Relaxed structures: AuRh on amorphous HfO2

The learned potential PET-MAD made the oxide and the electrode by melting and quenching. DFT then relaxed the atoms toward forces of 0.1 eV/Å.

A periodic stack of oxide and electrode (Au40Hf42O84Rh39), relaxed in r2SCAN:
205
Lattice="10.5 0 0 0 10.5 0 0 0 27.3562" pbc="T T T"
Hf 5.981 3.867 0.005
Hf 1.163 1.292 0.189
O 7.878 5.128 0.417
Hf 10.399 8.455 0.519
Hf 7.805 1.056 0.645
O 9.705 1.949 0.689
O 5.876 2.005 1.05
O 1.247 9.961 1.076
O 9.02 9.778 1.204
O 10.432 4.543 1.286
O 1.485 7.541 1.513
O 6.887 7.217 1.568
O 3.975 9.526 1.697
O 2.397 5.191 1.771
O 6.704 10.107 1.837
O 5.731 4.588 1.942
O 9.568 7.247 1.985
O 1.361 2.148 2.104
O 7.917 3.03 2.192
Hf 7.58 5.356 2.469
Hf 9.915 3.023 2.624
Hf 0.776 5.942 2.663
Hf 8.025 8.577 2.668
Hf 2.265 9.005 2.73
O 4.097 1.375 3.047
Hf 5.72 2.854 3.049
Hf 5.282 10.238 3.226
O 9.413 4.927 3.512
O 1.508 0.068 3.8
Hf 2.374 2.157 3.811
O 7.764 6.753 3.93
O 1.17 3.921 4.007
O 1.455 7.481 4.067
O 3.897 8.982 4.131
O 6.461 1.33 4.204
O 9.4 1.865 4.197
O 9.119 9.4 4.207
O 6.521 8.944 4.288
O 4.134 3.433 4.352
O 6.987 4.074 4.421
Hf 10.415 0.296 5.088
Hf 8.596 5.603 5.386
O 1.29 1.891 5.606
Hf 7.687 2.321 5.594
O 5.256 6.06 5.726
Hf 4.788 7.969 5.673
O 0.143 5.814 5.809
Hf 7.834 9.087 5.918
Hf 0.835 3.858 6.069
Hf 4.63 4.254 6.094
Hf 1.184 7.569 6.082
O 9.119 3.71 6.18
O 8.492 0.521 6.266
O 0.322 9.282 6.333
O 8.483 7.296 6.444
O 2.685 4.372 6.505
O 3.048 7.802 6.542
O 6.091 2.978 6.761
O 6.041 8.961 6.804
Rh 5.863 3.143 8.902
Au 8.566 3.83 9.133
Au 0.865 4.397 9.077
Au 5.026 0.4 9.244
Au 7.803 1.084 9.213
Au 0.211 1.668 9.248
Au 1.558 7.151 9.189
Au 3.119 2.456 9.275
Au 6.537 5.884 9.292
Au 9.279 6.577 9.289
Au 10.027 9.368 9.306
Au 2.313 10.073 9.335
Au 7.042 8.721 9.394
Au 3.831 5.159 9.624
Au 4.263 7.995 9.667
Au 6.406 2.774 11.5
Au 9.079 0.363 11.613
Au 1.456 3.057 11.606
Au 6.365 0.017 11.684
Au 9.171 3.04 11.718
Au 0.986 5.652 11.72
Au 8.665 8.211 11.659
Au 1.027 8.283 11.754
Au 1.294 0.401 11.857
Au 3.901 1.19 11.909
Rh 6.132 5.399 11.93
Rh 8.68 5.586 11.871
Rh 5.984 7.914 11.993
Rh 4.017 3.839 12.149
Rh 3.77 6.43 12.214
Rh 3.576 8.995 12.289
Rh 7.489 4.23 13.841
Au 7.539 1.54 13.876
Rh 7.416 6.797 13.929
Au 10.085 7.153 13.914
Rh 10.114 4.521 13.986
Rh 7.492 9.375 14.047
Au 10.235 1.916 14.051
Au 2.283 4.951 14.114
Au 10.104 9.8 14.052
Au 2.369 2.291 14.166
Rh 2.319 7.638 14.22
Au 4.958 10.322 14.198
Rh 5.009 2.482 14.305
Rh 4.949 5.044 14.27
Rh 4.902 7.637 14.3
Rh 2.288 10.183 14.372
Rh 8.637 5.407 15.906
Rh 6.248 3.743 16.132
Rh 6.195 6.372 16.121
Au 8.773 2.735 16.195
Au 0.876 6.194 16.201
Rh 8.509 7.941 16.163
Rh 6.17 9.014 16.241
Rh 6.28 1.146 16.276
Rh 0.998 3.548 16.282
Rh 3.606 3.692 16.343
Rh 3.617 6.316 16.3
Au 0.746 8.861 16.327
Rh 3.552 8.943 16.314
Rh 3.568 1.091 16.35
Rh 8.664 0.004 16.494
Rh 0.825 1.014 16.496
Rh 5.116 5.107 18.151
Rh 7.64 6.469 18.224
Rh 5.169 7.682 18.179
Rh 5.051 10.227 18.154
Rh 2.279 10.264 18.191
Rh 7.622 3.82 18.331
Au 10.111 5.012 18.346
Rh 2.351 2.267 18.396
Au 5.08 2.421 18.386
Rh 7.556 9.055 18.4
Au 2.406 4.943 18.517
Au 2.398 7.643 18.464
Au 10.091 7.683 18.505
Au 10.124 2.393 18.639
Rh 7.571 1.138 18.69
Rh 10.128 10.316 18.709
O 6.864 5.191 19.765
O 2.559 2.055 20.547
O 0.31 6.223 20.835
Hf 1.8 0.215 20.936
O 4.865 7.208 20.941
Hf 6.841 7.233 20.852
O 7.347 1.462 20.983
O 10.264 10.133 20.975
Hf 7.216 3.709 21.246
O 9.162 3.842 21.204
O 2.068 8.642 21.214
O 8.61 8.148 21.312
O 3.875 10.371 21.294
O 5.181 2.959 21.415
O 6.373 9.409 21.449
Hf 0.132 8.028 21.464
Hf 0.358 4.537 21.817
Hf 5.515 0.919 21.878
O 2.535 4.898 21.942
Hf 8.281 10.164 22.004
Hf 3.249 3.035 22.137
Hf 3.99 8.501 22.056
O 7.026 5.745 22.241
O 1.094 2.72 22.498
O 1.541 0.101 23.089
O 9.169 1.112 23.286
O 7.353 3.469 23.271
O 4.135 1.605 23.352
O 6.714 0.645 23.481
O 0.209 8.059 23.48
O 0.454 5.434 23.614
O 2.835 7.653 23.666
O 8.283 9.138 23.706
O 4.632 5.802 23.809
O 4.991 8.928 23.801
Hf 2.552 5.532 23.897
Hf 0.364 1.639 24.001
Hf 6.569 5.226 24.167
O 2.874 3.579 24.292
Hf 1.604 9.18 24.616
Hf 7.728 2.081 24.719
O 6.646 7.298 24.787
Hf 6.741 9.494 24.83
Hf 9.911 6.787 25.008
O 9.617 2.854 25.068
O 5.849 3.296 25.19
Hf 4.506 7.383 25.213
Hf 4.113 2.259 25.344
O 8.362 5.41 25.256
O 0.811 0.405 25.611
O 5.303 0.605 25.725
O 2.931 6.108 25.86
O 3.218 8.978 25.911
O 0.68 8.122 25.994
O 7.823 0.356 26.085
O 0.302 5.566 26.313
O 5.641 5.688 26.338
O 8.832 7.822 26.498
O 5.714 8.566 26.628
O 7.702 2.836 26.71
O 1.147 3.158 26.703
Hf 9.549 3.996 26.809
O 3.092 1.168 26.87
Hf 7.137 6.913 26.95
O 3.943 3.663 26.978
Hf 4.308 10.064 27.126
Hf 2.233 4.774 27.242

A periodic stack of oxide and electrode (Au40Hf42O84Rh39), relaxed in r2SCAN:
205
Lattice="10.5 0 0 0 10.5 0 0 0 26.9646" pbc="T T T"
O 2.827 4.244 0.032
O 6.307 1.335 0.079
O 9.005 0.57 0.271
Hf 2.172 2.257 0.332
O 0.934 6.232 0.543
O 7.869 3.799 0.607
Hf 5.232 7.395 0.591
Hf 4.747 0.223 0.69
Hf 5.898 3.246 0.704
O 0.728 8.838 1.021
O 3.598 8.996 0.961
O 3.43 6.58 1.079
O 6.242 9.206 1.134
O 9.054 5.865 1.329
O 4.063 2.195 1.39
O 8.805 8.636 1.445
O 1.532 0.863 1.707
Hf 9.815 3.994 1.71
O 6.615 6.656 1.927
Hf 9.988 10.385 1.859
O 1.373 3.457 2.001
Hf 2.963 4.889 2.136
Hf 10.298 7.253 2.132
O 4.93 4.479 2.228
O 9.718 2.051 2.446
O 4.742 0.225 2.728
O 6.497 2.593 2.656
O 8.123 0.021 2.918
Hf 7.219 8.553 2.921
O 0.196 5.412 3.222
O 1.634 7.913 3.248
Hf 3.276 9.309 3.214
Hf 6.553 5.041 3.439
Hf 1.346 1.907 3.509
O 4.894 8.223 3.486
Hf 4.765 2.086 3.672
O 8.405 4.057 3.665
O 8.921 7.642 3.746
Hf 8.086 1.817 3.79
O 3.005 3.242 3.801
O 0.286 0.02 3.854
O 3.027 5.783 3.893
O 2.938 0.699 4.288
O 6.634 6.623 4.607
O 5.349 4.111 4.745
O 6.291 1.382 4.888
O 0.188 2.759 4.857
O 6.97 9.105 4.886
Hf 10.15 4.637 5.005
Hf 1.934 7.132 5.117
O 3.082 8.814 5.276
Hf 3.492 4.457 5.493
O 8.725 0.995 5.551
Hf 5.151 7.905 5.593
O 0.2 8.041 5.722
O 1.442 5.173 5.818
Hf 8.311 7.484 5.797
Hf 10.315 10.066 5.766
O 3.765 2.404 6.11
O 8.909 5.641 6.143
O 3.841 6.412 6.137
Hf 7.05 0.049 6.319
Hf 3.29 0.472 6.338
O 5.043 9.912 6.372
O 1.35 0.313 6.691
O 8.683 9.307 6.774
O 6.598 7.569 6.965
Au 5.698 2.569 7.622
Au 8.151 3.736 7.875
Au 0.408 3.67 8.004
Au 3.856 9.278 8.845
Au 6.487 0.315 9.203
Au 6.587 8.123 9.161
Au 1.337 0.187 9.349
Au 4.032 6.682 9.337
Au 3.883 1.357 9.446
Au 4.034 4.017 9.422
Au 1.483 8.002 9.506
Au 9.169 0.256 9.713
Au 6.58 5.449 9.673
Au 1.613 5.387 9.833
Au 9.353 5.483 9.815
Au 9.287 8.152 9.78
Rh 6.716 2.826 10.053
Rh 9.399 2.809 10.114
Rh 1.556 2.707 10.243
Rh 6.977 9.374 11.481
Au 4.245 9.438 11.56
Au 5.459 6.915 11.815
Rh 1.498 9.483 11.814
Rh 5.404 1.463 11.927
Rh 8.02 1.474 11.885
Rh 8.15 6.888 11.91
Rh 0.162 1.407 12.03
Rh 5.385 4.11 11.978
Rh 8.005 4.141 11.978
Rh 0.2 4.171 11.977
Rh 2.801 4.183 12.03
Rh 0.19 6.996 12.042
Rh 2.765 6.972 12.037
Rh 2.79 1.402 12.056
Au 9.423 9.424 12.866
Au 6.992 0.148 13.932
Rh 6.764 2.825 13.879
Rh 9.382 2.772 13.883
Rh 1.464 2.873 13.894
Rh 4.121 2.86 13.875
Rh 6.684 5.407 13.892
Rh 4.117 5.463 13.912
Rh 1.494 5.56 13.888
Rh 1.357 0.248 14.029
Au 4.171 0.16 14.015
Au 9.312 5.633 13.953
Rh 4.13 8.032 14.008
Au 6.97 7.996 14.027
Rh 1.453 8.208 14.046
Rh 2.781 4.176 15.826
Rh 0.281 1.623 15.938
Rh 5.389 4.145 15.866
Rh 0.196 4.235 15.866
Rh 2.81 6.785 15.876
Rh 5.464 6.636 15.973
Au 10.467 6.968 16.034
Rh 2.887 9.318 16.04
Au 2.895 1.499 16.07
Au 5.543 1.507 16.133
Au 8.186 1.579 16.06
Au 8.016 4.38 16.084
Au 5.571 9.264 16.129
Au 8.331 9.279 16.094
Rh 0.396 9.597 16.116
Au 8.008 6.891 17.413
Rh 1.461 2.934 17.807
Rh 1.415 5.535 17.776
Rh 3.934 5.497 17.781
Rh 1.686 0.176 18.196
Au 9.4 3.369 18.234
Rh 6.301 4.903 18.236
Au 9.586 0.538 18.34
Au 4.166 2.858 18.27
Au 4.366 10.42 18.383
Au 6.867 2.276 18.546
Au 5.485 7.643 18.532
Au 2.701 7.973 18.485
Au 10.44 8.317 18.47
Au 7.077 10.063 18.503
O 1.97 1.091 20.126
O 9.682 7.012 20.189
O 6.734 4.826 20.25
Hf 0.616 2.569 20.594
Hf 7.677 6.61 20.592
O 6.887 8.4 20.603
O 1.067 4.497 21.012
O 4.792 10.464 20.968
O 9.373 2.273 21.34
Hf 3.363 1.125 21.605
O 4 3.239 21.573
Hf 0.306 6.319 21.716
Hf 5.704 4.386 21.916
Hf 6.239 9.59 22.051
O 8.328 10.24 22.112
O 8.831 5.962 22.192
O 6.271 6.297 22.233
O 2.354 6.396 22.264
O 1.661 2.33 22.4
O 2.366 9.956 22.649
Hf 2.447 4.257 22.679
O 7.227 3.504 22.78
Hf 8.265 1.629 22.851
O 0.384 8.024 22.916
O 6.272 1.008 22.951
O 4.66 8.39 23.075
Hf 2.617 8.066 23.409
O 4.37 5.017 23.474
O 0.351 5.061 23.532
O 7.347 8.495 23.579
Hf 9.377 9.195 23.567
O 3.837 1.292 23.677
Hf 8.689 4.779 23.771
O 10.297 0.488 23.945
Hf 6.001 7.173 24.123
O 9.232 2.925 24.234
Hf 2.135 0.507 24.43
O 2.351 3.885 24.668
O 7.04 5.472 24.714
O 7.82 0.806 24.931
Hf 5.537 1.235 24.866
O 2.017 6.656 25.149
O 2.273 9.152 25.18
Hf 4.136 4.853 25.473
O 9.184 8.904 25.476
O 5.249 3.157 25.599
Hf 0.882 5.074 25.631
O 9.385 5.529 25.576
O 4.499 6.98 25.571
Hf 9.662 1.624 25.664
O 5.606 9.885 25.673
O 1.063 1.192 25.989
O 3.508 1.017 26.16
O 6.938 7.588 26.234
Hf 7.616 9.649 26.439
O 0.075 3.349 26.781
Hf 7.735 5.765 26.755
O 5.683 5.246 26.93
Hf 2.114 7.853 26.905

A periodic stack of oxide and electrode (Au40Hf42O84Rh39), relaxed in r2SCAN:
205
Lattice="10.5 0 0 0 10.5 0 0 0 27.2073" pbc="T T T"
O 4.967 9.627 0.019
Hf 1.087 4.442 0.125
O 5.603 4.005 0.159
O 0.827 9.375 0.169
Hf 1.264 0.818 0.498
O 6.992 5.991 0.46
O 9.527 0.791 0.647
O 3.271 7.638 0.634
O 9.485 7.617 0.586
O 7.534 9.445 0.626
Hf 4.832 5.943 0.653
Hf 7.91 4.209 0.986
Hf 1.149 7.534 1.031
Hf 3.945 3.04 1.123
O 5.622 1.564 1.21
Hf 7.643 7.649 1.421
O 1.998 3.398 1.733
O 2.557 10.164 1.841
O 9.804 3.555 1.867
O 0.872 5.715 1.881
Hf 4.255 9.149 1.907
O 5.614 7.509 2.116
O 4.364 4.868 2.276
O 0.804 1.113 2.486
Hf 9.334 1.531 2.588
O 7.602 2.858 2.577
O 0.431 8.384 2.798
O 7.474 5.468 2.859
O 7.771 0.373 3.146
O 4.152 2.454 3.074
Hf 6.042 1.651 3.221
Hf 0.799 4.131 3.315
O 5.037 10.331 3.274
O 8.197 7.991 3.354
Hf 1.409 9.996 3.63
O 3.257 8.505 3.69
Hf 3.882 4.198 4.193
O 2.212 5.496 4.213
Hf 6.418 6.795 4.221
O 9.765 2.797 4.288
O 9.887 5.352 4.329
Hf 10.003 7.338 4.332
Hf 8.099 4.19 4.399
O 10.005 0.195 4.457
O 6.035 3.391 4.528
O 2.062 3.07 4.628
O 4.652 6.083 4.767
Hf 7.919 9.741 4.898
O 2.621 0.327 5.033
Hf 2.89 7.205 5.129
O 6.21 8.634 5.068
O 6.28 0.826 5.191
O 1.121 8.106 5.225
Hf 4.561 9.994 5.294
O 7.359 5.693 5.51
O 8.987 8.203 5.752
Hf 9.554 1.642 6.021
O 7.968 2.947 6.134
O 4.128 3.439 6.131
Hf 2.624 2.006 6.239
O 3.858 8.464 6.349
Hf 5.914 2.463 6.412
O 8.381 0.21 6.566
O 4.407 0.996 6.723
O 0.75 1.862 6.96
Au 6.13 5.406 7.83
Au 9.801 8.416 7.809
Au 4.623 7.684 8.266
Au 2.602 3.798 8.731
Au 2.119 6.436 8.779
Au 2.113 9.193 8.776
Au 8.49 3.531 8.957
Rh 0.478 2.102 9.055
Au 7.814 0.962 9.239
Au 5.657 3.066 9.201
Au 8.37 6.261 9.157
Au 3.147 1.198 9.307
Au 5.447 9.97 9.681
Rh 10.327 10.236 9.736
Rh 8.097 8.89 9.896
Rh 4.475 5.479 9.988
Au 0.264 4.658 10.131
Au 10.496 7.43 10.352
Rh 6.163 7.426 10.497
Rh 3.623 8.004 10.815
Au 6.956 4.898 11.199
Rh 1.114 1.393 11.367
Au 6.12 1.496 11.425
Au 3.476 3.367 11.368
Rh 1.462 9.325 11.463
Au 8.984 3.004 11.662
Rh 2.27 6.017 11.749
Rh 3.553 0.211 11.835
Au 8.84 0.13 11.918
Rh 7.864 8.033 12.34
Rh 9.362 5.827 12.396
Rh 5.372 9.008 12.449
Rh 4.763 6.361 12.517
Rh 0.965 3.938 12.722
Rh 10.339 8.241 13.057
Au 5.482 3.652 13.232
Rh 2.844 7.988 13.342
Rh 2.643 2.016 13.49
Rh 10.43 1.729 13.58
Rh 5.031 0.935 13.814
Rh 7.574 1.828 13.756
Rh 1.77 10.156 13.911
Rh 3.083 4.777 13.972
Au 7.041 5.902 13.989
Rh 0.836 6.16 14.02
Rh 7.101 9.857 14.056
Rh 9.373 4.187 14.473
Rh 9.525 10.147 14.577
Au 5.185 8.027 14.913
Rh 1.349 3.288 15.327
Au 8.341 7.874 15.367
Rh 4.083 2.799 15.513
Rh 6.965 3.596 15.528
Rh 9.041 1.91 15.805
Au 0.617 8.322 15.781
Rh 4.962 5.156 15.912
Au 2.9 6.895 15.945
Au 3.693 10.367 15.896
Rh 0.904 0.834 15.958
Au 6.498 0.87 16.248
Rh 0.455 5.47 16.4
Rh 8.427 5.435 16.535
Rh 2.643 4.45 17.242
Au 6.36 7.232 17.201
Rh 9.448 10.387 17.302
Au 2.694 1.777 17.771
Au 0.187 2.811 17.896
Au 7.931 3.013 18.033
Au 5.178 3.225 18.012
Au 9.479 7.743 18.038
Au 4.035 8.505 18.094
Au 1.5 9.574 18.064
Rh 4.42 5.807 18.445
Rh 1.618 6.681 18.408
Au 4.996 0.516 18.494
Au 7.226 9.442 18.471
Au 9.834 5.196 18.992
Au 7.055 5.373 19.026
Au 8.848 0.953 19.544
O 1.591 0.36 20.37
O 3.917 5.226 20.423
O 1.562 7.159 20.467
O 4.458 1.725 20.727
Hf 2.003 5.168 20.678
O 9.483 8.612 20.882
Hf 1.041 9.049 21.053
O 1.7 3.209 21.277
Hf 5.51 5.849 21.471
O 5.166 7.832 21.459
Hf 2.686 1.433 21.596
O 8.157 1.564 21.612
O 6.463 3.897 21.647
O 9.935 4.834 21.906
Hf 6.106 1.857 21.979
Hf 8.546 10.036 22.034
O 6.42 10.293 22.019
Hf 9.45 6.931 22.207
O 7.426 6.136 22.306
O 2.651 9.649 22.361
Hf 4.725 9.374 22.537
O 2.223 5.292 22.744
O 10.451 10.272 22.709
O 0.636 7.831 22.774
Hf 8.074 4.201 22.984
O 4.381 1.054 23.123
O 8.103 8.36 23.132
Hf 0.872 3.753 23.226
O 4.87 5.936 23.343
O 1.935 2.005 23.538
O 6.927 2.577 23.763
O 9.58 3.074 24.033
O 9.307 5.931 23.997
Hf 6.73 7.071 24.204
Hf 1.112 9.322 24.168
O 5.326 8.676 24.302
Hf 3.189 5.561 24.597
O 7.067 5.002 24.667
O 2.555 7.543 24.734
O 4.162 3.611 24.757
Hf 3.427 1.617 24.908
O 1.487 4.425 25.019
O 2.865 10.117 25.146
O 10.233 8.332 25.203
Hf 6.05 3.416 25.395
O 0.179 0.362 25.474
O 8.086 0.317 25.61
O 5.358 1.432 25.61
Hf 9.406 1.968 25.717
O 7.786 7.642 25.781
Hf 3.932 8.47 25.837
Hf 9.499 6.488 25.855
O 4.856 6.608 25.851
O 0.924 6.405 26.6
Hf 9.335 9.499 26.601
O 7.662 2.64 26.726
O 0.511 2.566 26.75
O 9.378 4.738 26.862
Hf 6.495 0.528 26.955
O 3.001 1.743 26.977
O 3.166 4.822 27.081

A periodic stack of oxide and electrode (Au40Hf42O84Rh39), relaxed in r2SCAN:
205
Lattice="10.5 0 0 0 10.5 0 0 0 27.2" pbc="T T T"
Hf 5.902 1.541 0.069
Hf 8.559 4.23 0.138
Hf 8.776 9.005 0.137
Hf 5.914 6.463 0.27
O 2.232 10.494 0.548
O 10.229 7.637 0.625
O 4.724 10.487 0.804
O 1.894 5.004 0.967
O 7.173 8.142 0.954
O 7.329 0.344 1.138
O 2.247 7.636 1.177
O 7.425 5.476 1.319
O 4.702 8.044 1.279
O 2.767 2.73 1.502
O 9.959 4.749 1.544
O 0.255 1.857 1.663
O 5.262 2.524 1.72
O 8.218 2.881 1.749
O 4.556 5.505 1.709
O 9.85 9.84 1.756
Hf 6.058 9.49 2.159
Hf 3.186 0.777 2.253
Hf 1.013 3.659 2.326
Hf 8.893 1.095 2.364
Hf 0.572 8.227 2.477
Hf 3.734 7.027 2.762
O 2.011 9.736 2.959
Hf 4.703 3.9 3.069
Hf 8.465 5.071 3.1
O 9.652 6.836 3.256
O 4.671 10.432 3.394
O 7.526 10.218 3.537
O 6.473 4.592 3.669
O 1.936 7.01 3.669
O 5.382 8.033 3.683
O 2.411 4.162 3.758
O 9.843 3.727 3.892
O 2.359 1.543 3.992
O 9.706 1.014 4.364
O 4.197 5.791 4.356
O 0.042 8.961 4.405
O 4.668 2.776 4.77
Hf 1.407 10.383 4.818
O 7.99 6.096 4.974
Hf 2.054 5.626 5.269
Hf 9.52 7.423 5.258
Hf 4.854 9.308 5.272
Hf 8.027 0.08 5.392
Hf 5.992 5.977 5.369
Hf 9.987 2.665 5.652
O 2.963 9.545 5.679
Hf 2.76 2.75 5.764
O 0.995 3.938 5.832
O 6.078 0.29 5.908
O 7.962 2.144 5.914
O 0.544 6.614 6.126
O 8.433 8.844 6.144
O 1.08 1.429 6.175
O 5.419 7.675 6.274
Hf 5.918 2.492 6.367
O 3.258 4.65 6.519
O 6.123 4.448 6.566
O 4.091 2.031 7.137
Au 1.221 9.825 8.298
Au 9.898 3.139 8.594
Au 2.402 4.562 8.654
Au 9.2 0.244 8.837
Au 6.503 10.245 8.919
Au 7.255 2.411 8.999
Au 5.117 4.81 9.027
Au 5.442 7.576 9.01
Au 8.254 8.003 9.014
Au 3.784 9.945 9.047
Au 7.828 5.226 9.052
Au 10.491 5.912 9.103
Au 2.59 7.344 9.119
Au 1.791 1.902 9.177
Rh 4.507 2.162 9.218
Rh 0.152 8.481 10.22
Rh 1.223 4.009 10.976
Rh 5.158 0.51 11.239
Au 10.473 1.107 11.244
Au 8.889 3.491 11.177
Rh 3.537 5.495 11.168
Rh 6.011 3.194 11.31
Rh 2.686 0.602 11.406
Au 6.199 5.999 11.376
Au 8.927 6.586 11.438
Au 6.671 8.712 11.411
Au 3.809 8.361 11.515
Rh 1.278 6.718 11.585
Rh 3.476 2.975 11.704
Au 7.727 1.046 11.784
Rh 9.225 9.286 12.125
Rh 1.389 9.336 12.548
Au 10.306 4.879 13.102
Rh 1.442 2.278 13.172
Rh 5.173 1.827 13.332
Rh 2.379 4.766 13.338
Rh 4.888 4.503 13.384
Au 7.577 4.531 13.363
Rh 5.359 9.675 13.551
Rh 5.064 7.096 13.683
Rh 2.498 7.304 13.79
Rh 10.442 7.627 13.783
Au 7.755 7.451 13.871
Rh 10.195 0.22 14.005
Rh 3.125 0.35 13.958
Rh 7.731 10.213 14.188
Rh 9.823 2.788 14.65
Au 7.2 2.276 14.868
Au 3.512 2.885 15.15
Rh 1.487 9.306 15.295
Au 9.213 5.484 15.502
Rh 3.636 5.714 15.511
Rh 3.995 8.627 15.476
Rh 1.218 1.442 15.619
Rh 5.174 0.589 15.732
Rh 1.197 4.266 15.673
Au 6.377 5.525 15.69
Rh 1.2 6.773 15.949
Rh 9.457 8.707 15.906
Au 6.654 8.717 16.137
Rh 9.064 0.873 16.29
Au 5.367 3.216 17.173
Au 8.108 3.352 17.312
Rh 4.812 6.979 17.44
Rh 8.2 6.957 17.44
Au 2.997 0.6 17.483
Rh 0.489 10.182 17.537
Rh 2.59 8.444 17.617
Au 2.752 3.237 17.821
Au 6.738 0.983 17.972
Au 0.117 2.342 18.013
Rh 4.928 9.478 18.045
Au 10.129 5.067 18.074
Rh 0.121 7.669 18.133
Au 2.506 5.846 18.245
Au 8.58 9.595 18.433
Au 6.511 5.238 18.702
Rh 6.638 7.956 19.104
Au 1.203 4.02 19.953
Hf 0.835 9.536 20.116
O 0.303 7.585 20.252
O 2.801 9.331 20.65
O 1.202 1.04 20.716
O 3.562 2.924 20.928
O 4.993 0.22 20.959
O 8.58 5.489 21.133
O 6.865 8.508 21.11
Hf 4.63 8.664 21.119
O 10.122 3.232 21.346
O 9.786 10.016 21.348
Hf 3.134 1.031 21.363
O 5.021 6.512 21.445
O 6.244 3.623 21.487
O 8.109 1.655 21.685
Hf 4.009 4.689 21.777
O 2.128 5.397 21.777
Hf 0.308 6.366 21.873
Hf 7.058 6.579 21.875
Hf 6.095 1.637 22.123
Hf 8.28 3.719 22.11
Hf 10.327 1.462 22.253
Hf 8.32 9.385 22.56
O 8.998 7.457 22.67
O 1.149 7.809 22.931
O 2.127 0.168 22.96
O 4.224 1.572 23.1
O 4.158 8.693 23.101
O 6.6 10.336 23.083
O 1.379 2.516 23.538
O 7.315 5.16 23.461
O 4.455 4.467 23.645
O 10.16 5.341 23.58
O 6.868 7.778 23.714
O 9.247 0.247 23.756
O 9.293 2.851 23.765
O 6.749 2.496 23.913
Hf 2.236 8.958 24.022
Hf 2.863 1.403 24.601
Hf 8.633 6.49 24.61
Hf 5.659 9.232 24.573
Hf 0.433 3.834 24.778
Hf 5.978 4.163 24.858
Hf 8.317 1.503 25.064
O 1.342 0.054 25.274
O 3.821 10.044 25.264
O 8.881 8.183 25.54
O 1.973 4.986 25.632
O 6.657 0.235 25.708
O 2.146 7.861 25.81
O 4.424 2.375 25.974
O 7.247 5.608 25.957
O 1.844 2.512 26.096
O 9.874 5.46 26.089
O 5.179 7.928 26.08
O 9.804 2.769 26.202
O 7.159 2.94 26.378
O 4.833 4.973 26.433
O 9.316 0.331 26.527
Hf 0.659 1.03 26.926
Hf 3.176 3.887 26.945
Hf 1.117 6.432 26.925
Hf 3.453 8.924 27.065
